Relaxed surfaces of AgOK (I4/mmm)

Miller indices refer to the conventional cell with roughly a = 9.9 Å, c = 5.5 Å. A slab's termination, or an adsorbate's site, needn't be the most stable one. Unless it was free, the lattice is the bulk crystal's, which may come from another functional.

A (110) slab with H added as an adsorbate (8 Ag, 1 H, 8 K and 8 O atoms, net moment 1 μB), relaxed in RPBE with the first 17 atoms held:
25
Lattice="5.6876 0 0 2.8438 7.2293 0 0 0 27.4256" pbc="T T F"
K 5.688 2.436 6.512
K 2.844 4.793 6.512
Ag 2.844 0 6.685
O 2.844 2.097 6.747
O 5.688 5.132 6.747
Ag 2.844 2.09 8.847
Ag 5.688 5.14 8.847
O 2.844 2.097 10.947
O 5.688 5.132 10.947
Ag 2.844 0 10.967
K 5.688 2.321 11.162
K 2.844 4.909 11.162
K 2.844 2.321 13.763
K 5.688 4.909 13.763
Ag 0 0 13.958
O 5.688 2.097 13.978
O 2.844 5.132 13.978
Ag 5.677 1.961 16.101
Ag 2.833 5.406 16.16
O 5.663 1.858 18.204
K 2.819 2.246 18.429
Ag 2.826 6.98 18.577
K 5.659 4.522 18.763
O 2.834 4.93 19.577
H 2.824 5.134 20.53

A (110) slab with H added as an adsorbate (8 Ag, 1 H, 8 K and 8 O atoms, net moment 1 μB), relaxed in RPBE with the first 17 atoms held:
25
Lattice="5.6876 0 0 2.8438 7.2293 0 0 0 27.4256" pbc="T T F"
K 5.688 2.436 6.512
K 2.844 4.793 6.512
Ag 2.844 0 6.685
O 2.844 2.097 6.747
O 5.688 5.132 6.747
Ag 2.844 2.09 8.847
Ag 5.688 5.14 8.847
O 2.844 2.097 10.947
O 5.688 5.132 10.947
Ag 2.844 0 10.967
K 5.688 2.321 11.162
K 2.844 4.909 11.162
K 2.844 2.321 13.763
K 5.688 4.909 13.763
Ag 0 0 13.958
O 5.688 2.097 13.978
O 2.844 5.132 13.978
Ag 5.678 2.079 16.074
Ag 2.836 5.154 16.073
O 5.675 2.115 18.144
O 2.836 5.125 18.145
Ag 5.375 0.005 18.348
K 2.788 2.414 18.522
K 5.633 4.828 18.527
H 3.985 0.008 19.39

A (110) slab (8 Ag, 8 K and 8 O atoms), relaxed in RPBE with the first 17 atoms held:
24
Lattice="5.6876 0 0 2.8438 7.2293 0 0 0 27.4256" pbc="T T F"
K 5.688 2.436 6.512
K 2.844 4.793 6.512
Ag 2.844 0 6.685
O 2.844 2.097 6.747
O 5.688 5.132 6.747
Ag 2.844 2.09 8.847
Ag 5.688 5.14 8.847
O 2.844 2.097 10.947
O 5.688 5.132 10.947
Ag 2.844 0 10.967
K 5.688 2.321 11.162
K 2.844 4.909 11.162
K 2.844 2.321 13.763
K 5.688 4.909 13.763
Ag 0 0 13.958
O 5.688 2.097 13.978
O 2.844 5.132 13.978
Ag 5.694 2.095 16.078
Ag 2.851 5.15 16.074
Ag 0.015 0.015 18.237
O 5.701 2.112 18.176
O 2.858 5.148 18.171
K 2.858 2.452 18.416
K 5.701 4.81 18.42
